Relaxed structures: Fm-3m TbTe(100) on I-42d ZnSnAs2(100)

4 cells of TbTe(100) on 1 of ZnSnAs2(100), with [001] along [010]; the film is strained by −4.7% and −4.8% in the plane and +0.5% along its normal. The learned potential PET-MAD placed the film on the substrate, for up to three pairs of terminations. DFT then relaxed up to 6 Å on each side of the interface, with the rest of the substrate held and the rest of the film rigid, and the same atoms of each slab alone.

The interface (32 As, 16 Sn, 16 Tb, 16 Te and 16 Zn atoms), relaxed in r2SCAN+rVV10:
96
Lattice="5.8506 0 0 0 11.709 0 0 0 50.4" pbc="T T F"
Sn 5.369 6.289 7.43
Zn 5.843 0.044 9.088
As 1.626 1.674 9.209
As 4.205 10.082 9.231
As 4.992 4.964 9.627
As 0.973 6.69 9.607
Sn 2.871 0.051 10.838
Zn 0.171 2.835 10.809
Zn 3.015 5.795 10.901
Sn 5.757 8.783 10.92
As 1.502 4.369 12.217
As 4.541 1.495 12.309
As 4.187 7.327 12.408
As 1.461 10.225 12.478
Zn 0 0 13.809
Sn 2.925 2.927 13.809
Sn 0 5.854 13.809
Zn 2.925 8.782 13.809
As 4.388 10.245 15.134
As 1.325 1.464 15.272
As 1.6 7.318 15.272
As 4.388 4.391 15.41
Sn 2.925 0 16.735
Zn 0 2.927 16.735
Zn 2.925 5.854 16.735
Sn 0 8.782 16.735
As 1.463 4.391 18.06
As 4.526 1.464 18.197
As 4.25 7.318 18.197
As 1.463 10.245 18.335
Zn 0 0 19.66
Sn 2.925 2.927 19.66
Sn 0 5.854 19.66
Zn 2.925 8.782 19.66
As 4.388 10.245 20.985
As 1.325 1.464 21.123
As 1.6 7.318 21.123
As 4.388 4.391 21.26
Sn 2.925 0 22.585
Zn 0 2.927 22.585
Zn 2.925 5.854 22.585
Sn 0 8.782 22.585
As 1.463 4.391 23.91
As 4.526 1.464 24.048
As 4.25 7.318 24.048
As 1.463 10.245 24.186
Zn 0 0 25.511
Sn 2.925 2.927 25.511
Sn 0 5.854 25.511
Zn 2.925 8.782 25.511
As 4.365 10.247 26.831
As 1.366 1.439 26.96
As 1.56 7.369 26.956
As 4.369 4.394 27.131
Sn 2.975 0.027 28.479
Zn 0.204 2.91 28.477
Zn 2.754 5.947 28.501
Sn 5.756 8.745 28.459
As 4.721 1.227 29.997
Sn 3.715 3.664 29.979
As 1.237 4.527 30.002
As 4.498 7.029 29.997
As 1.28 10.399 30.018
Zn 2.874 8.679 30.321
Te 1.515 1.481 32.585
Te 1.488 7.327 32.632
Te 4.421 10.258 32.613
Te 4.481 4.427 32.771
Tb 4.438 1.456 32.99
Tb 1.539 4.402 32.994
Tb 4.421 7.347 33.024
Tb 1.491 10.271 33.024
Tb 1.508 1.47 35.675
Tb 1.514 7.32 35.701
Tb 4.426 10.258 35.673
Tb 4.433 4.412 35.797
Te 4.434 1.467 36.188
Te 1.51 4.392 36.212
Te 4.438 7.349 36.213
Te 1.503 10.254 36.197
Te 1.511 1.474 38.948
Te 4.437 4.401 38.948
Te 1.511 7.328 38.948
Te 4.437 10.255 38.948
Tb 4.438 1.473 39.843
Tb 1.513 4.4 39.843
Tb 4.438 7.327 39.843
Tb 1.513 10.255 39.843
Tb 1.51 1.475 42.047
Tb 4.435 4.402 42.047
Tb 1.51 7.329 42.047
Tb 4.435 10.256 42.047
Te 4.436 1.476 42.967
Te 1.511 4.404 42.967
Te 4.436 7.331 42.967
Te 1.511 10.258 42.967

The strained slab of Fm-3m TbTe(100) alone (16 Tb and 16 Te atoms), relaxed in r2SCAN+rVV10:
32
Lattice="5.8506 0 0 0 11.709 0 0 0 24" pbc="T T F"
Te 1.518 1.477 6.724
Te 4.444 4.405 6.724
Te 1.518 7.332 6.724
Te 4.444 10.259 6.724
Tb 4.444 1.478 7.557
Tb 1.518 4.405 7.557
Tb 4.444 7.332 7.557
Tb 1.518 10.259 7.557
Tb 1.519 1.478 9.875
Tb 4.444 4.405 9.875
Tb 1.519 7.332 9.875
Tb 4.444 10.26 9.875
Te 4.444 1.478 10.63
Te 1.519 4.405 10.63
Te 4.444 7.332 10.63
Te 1.519 10.26 10.63
Te 1.516 1.482 13.277
Te 4.441 4.409 13.277
Te 1.516 7.337 13.277
Te 4.441 10.264 13.277
Tb 4.443 1.481 14.171
Tb 1.518 4.408 14.171
Tb 4.443 7.336 14.171
Tb 1.518 10.263 14.171
Tb 1.515 1.483 16.375
Tb 4.44 4.41 16.375
Tb 1.515 7.338 16.375
Tb 4.44 10.265 16.375
Te 4.441 1.485 17.296
Te 1.515 4.412 17.296
Te 4.441 7.339 17.296
Te 1.515 10.267 17.296

The interface (32 As, 16 Sn, 16 Tb, 16 Te and 16 Zn atoms), relaxed in r2SCAN+rVV10:
96
Lattice="5.8506 0 0 0 11.709 0 0 0 50.4" pbc="T T F"
As 1.032 0.709 7.043
As 5.17 10.6 7.068
Sn 0.461 8.628 8.604
Sn 3.039 11.505 8.588
Zn 0.359 2.326 8.736
Zn 2.297 6.576 9.014
As 1.407 4.38 9.769
As 4.326 7.476 9.996
As 4.421 1.465 10.075
As 1.544 10.243 10.342
Zn 5.836 0.019 11.505
Sn 2.889 2.984 11.5
Sn 5.789 5.855 11.459
Zn 2.964 8.775 11.572
As 4.388 10.245 12.833
As 1.325 1.464 12.971
As 1.6 7.318 12.971
As 4.388 4.391 13.108
Sn 2.925 0 14.433
Zn 0 2.927 14.433
Zn 2.925 5.854 14.433
Sn 0 8.782 14.433
As 1.463 4.391 15.758
As 4.526 1.464 15.896
As 4.25 7.318 15.896
As 1.463 10.245 16.034
Zn 0 0 17.359
Sn 2.925 2.927 17.359
Sn 0 5.854 17.359
Zn 2.925 8.782 17.359
As 4.388 10.245 18.684
As 1.325 1.464 18.821
As 1.6 7.318 18.821
As 4.388 4.391 18.959
Sn 2.925 0 20.284
Zn 0 2.927 20.284
Zn 2.925 5.854 20.284
Sn 0 8.782 20.284
As 1.463 4.391 21.609
As 4.526 1.464 21.747
As 4.25 7.318 21.747
As 1.463 10.245 21.884
Zn 0 0 23.209
Sn 2.925 2.927 23.209
Sn 0 5.854 23.209
Zn 2.925 8.782 23.209
As 4.388 10.245 24.534
As 1.325 1.464 24.672
As 1.6 7.318 24.672
As 4.388 4.391 24.81
Sn 2.993 0.01 26.124
Zn 0.02 2.974 26.118
Zn 2.91 5.844 26.101
Sn 0 8.819 26.171
As 1.494 4.386 27.434
As 4.476 1.574 27.592
As 4.242 7.271 27.559
As 1.519 10.315 27.809
Zn 0.581 0.692 28.702
Zn 2.547 8.349 28.86
Sn 5.72 5.664 29.031
Sn 2.549 2.606 29.084
As 1.07 7.453 30.513
As 4.322 3.989 30.552
Tb 2.695 5.775 32.1
Te 5.647 11.611 32.559
Te 3.013 8.706 32.897
Te 2.428 2.856 32.986
Te 5.619 5.743 33.287
Tb 0.082 8.704 33.286
Tb 5.358 2.779 33.353
Tb 2.717 11.627 33.528
Tb 5.646 11.609 35.775
Tb 2.774 8.724 35.946
Tb 2.674 2.767 36.014
Tb 5.647 5.747 36.234
Te 5.604 2.775 36.541
Te 2.722 5.753 36.501
Te 5.693 8.721 36.484
Te 2.72 11.589 36.603
Te 2.719 2.825 39.299
Te 5.645 5.752 39.299
Te 2.719 8.679 39.299
Te 5.645 11.606 39.299
Tb 5.646 2.824 40.194
Tb 2.721 5.751 40.194
Tb 5.646 8.678 40.194
Tb 2.721 11.605 40.194
Tb 2.718 2.825 42.397
Tb 5.643 5.753 42.397
Tb 2.718 8.68 42.397
Tb 5.643 11.607 42.397
Te 5.644 2.827 43.318
Te 2.719 5.755 43.318
Te 5.644 8.682 43.318
Te 2.719 11.609 43.318
